Relaxed crystal structures

Ba4ScWReO12 (R3m), relaxed in r2SCAN:
{"group": "R3m", "cell": {"a": 5.762, "c": 27.944}, "sites": [["Ba", "3a", 0, 0, 0], ["Ba", "3a", 0, 0, 0.155], ["Ba", "3a", 0, 0, 0.4201], ["Ba", "3a", 0, 0, 0.5817], ["Sc", "3a", 0, 0, 0.2913], ["W", "3a", 0, 0, 0.7109], ["Re", "3a", 0, 0, 0.8697], ["O", "9b", 0.1565, 0.8435, 0.9124], ["O", "9b", 0.1591, 0.8409, 0.744], ["O", "9b", 0.1733, 0.8267, 0.3319], ["O", "9b", 0.1781, 0.8219, 0.5027]]}

BaLaAlTiO6 (R3m), relaxed in r2SCAN:
{"group": "R3m", "cell": {"a": 5.515, "c": 26.965}, "sites": [["Ba", "3a", 0, 0, 0.0044], ["Ba", "3a", 0, 0, 0.253], ["La", "3a", 0, 0, 0.5001], ["La", "3a", 0, 0, 0.7535], ["Al", "3a", 0, 0, 0.1258], ["Al", "3a", 0, 0, 0.3803], ["Ti", "3a", 0, 0, 0.6314], ["Ti", "3a", 0, 0, 0.8767], ["O", "9b", 0.5018, 0.4982, 0.0056], ["O", "9b", 0.497, 0.503, 0.25], ["O", "9b", 0.4987, 0.5013, 0.4994], ["O", "9b", 0.504, 0.496, 0.7551]]}

NaBaTiNbO6 (R3m), relaxed in r2SCAN:
{"group": "R3m", "cell": {"a": 5.629, "c": 27.78}, "sites": [["Ba", "3a", 0, 0, 0.9975], ["Ba", "3a", 0, 0, 0.248], ["Na", "3a", 0, 0, 0.495], ["Na", "3a", 0, 0, 0.7429], ["Nb", "3a", 0, 0, 0.1239], ["Nb", "3a", 0, 0, 0.3732], ["Ti", "3a", 0, 0, 0.6171], ["Ti", "3a", 0, 0, 0.8684], ["O", "9b", 0.499, 0.501, 0.0021], ["O", "9b", 0.4992, 0.5008, 0.2513], ["O", "9b", 0.4995, 0.5005, 0.5015], ["O", "9b", 0.4991, 0.5009, 0.752]]}

KBaTiNbO6 (R3m), relaxed in r2SCAN:
{"group": "R3m", "cell": {"a": 5.674, "c": 27.985}, "sites": [["Ba", "3a", 0, 0, 0.9975], ["Ba", "3a", 0, 0, 0.248], ["K", "3a", 0, 0, 0.4992], ["K", "3a", 0, 0, 0.7492], ["Nb", "3a", 0, 0, 0.1233], ["Nb", "3a", 0, 0, 0.3724], ["Ti", "3a", 0, 0, 0.6176], ["Ti", "3a", 0, 0, 0.8687], ["O", "9b", 0.4969, 0.5031, 0.0019], ["O", "9b", 0.4986, 0.5014, 0.2524], ["O", "9b", 0.4991, 0.5009, 0.5023], ["O", "9b", 0.4972, 0.5028, 0.7518]]}

BaCaAlNbO6 (F-43m), relaxed in r2SCAN:
{"group": "F-43m", "cell": {"a": 7.833}, "sites": [["Ba", "4a", 0, 0, 0], ["Ca", "4b", 0.5, 0.5, 0.5], ["Al", "4c", 0.25, 0.25, 0.25], ["Nb", "4d", 0.75, 0.75, 0.75], ["O", "24g", 0.004, 0.25, 0.25]]}

BaCaTiGeO6 (R3m), relaxed in r2SCAN:
{"group": "R3m", "cell": {"a": 5.488, "c": 26.775}, "sites": [["Ba", "3a", 0, 0, 0.0044], ["Ba", "3a", 0, 0, 0.253], ["Ca", "3a", 0, 0, 0.4971], ["Ca", "3a", 0, 0, 0.7506], ["Ge", "3a", 0, 0, 0.1274], ["Ge", "3a", 0, 0, 0.3795], ["Ti", "3a", 0, 0, 0.627], ["Ti", "3a", 0, 0, 0.8737], ["O", "9b", 0.4998, 0.5002, 0.0075], ["O", "9b", 0.4981, 0.5019, 0.2521], ["O", "9b", 0.5013, 0.4987, 0.5005], ["O", "9b", 0.504, 0.496, 0.7565]]}

BaSrTiGeO6 (R3m), relaxed in r2SCAN:
{"group": "R3m", "cell": {"a": 5.523, "c": 27.019}, "sites": [["Ba", "3a", 0, 0, 0.0044], ["Ba", "3a", 0, 0, 0.2531], ["Sr", "3a", 0, 0, 0.5012], ["Sr", "3a", 0, 0, 0.753], ["Ge", "3a", 0, 0, 0.1276], ["Ge", "3a", 0, 0, 0.3794], ["Ti", "3a", 0, 0, 0.6285], ["Ti", "3a", 0, 0, 0.8756], ["O", "9b", 0.4983, 0.5017, 0.0059], ["O", "9b", 0.4985, 0.5015, 0.2523], ["O", "9b", 0.5018, 0.4982, 0.501], ["O", "9b", 0.5022, 0.4978, 0.7549]]}
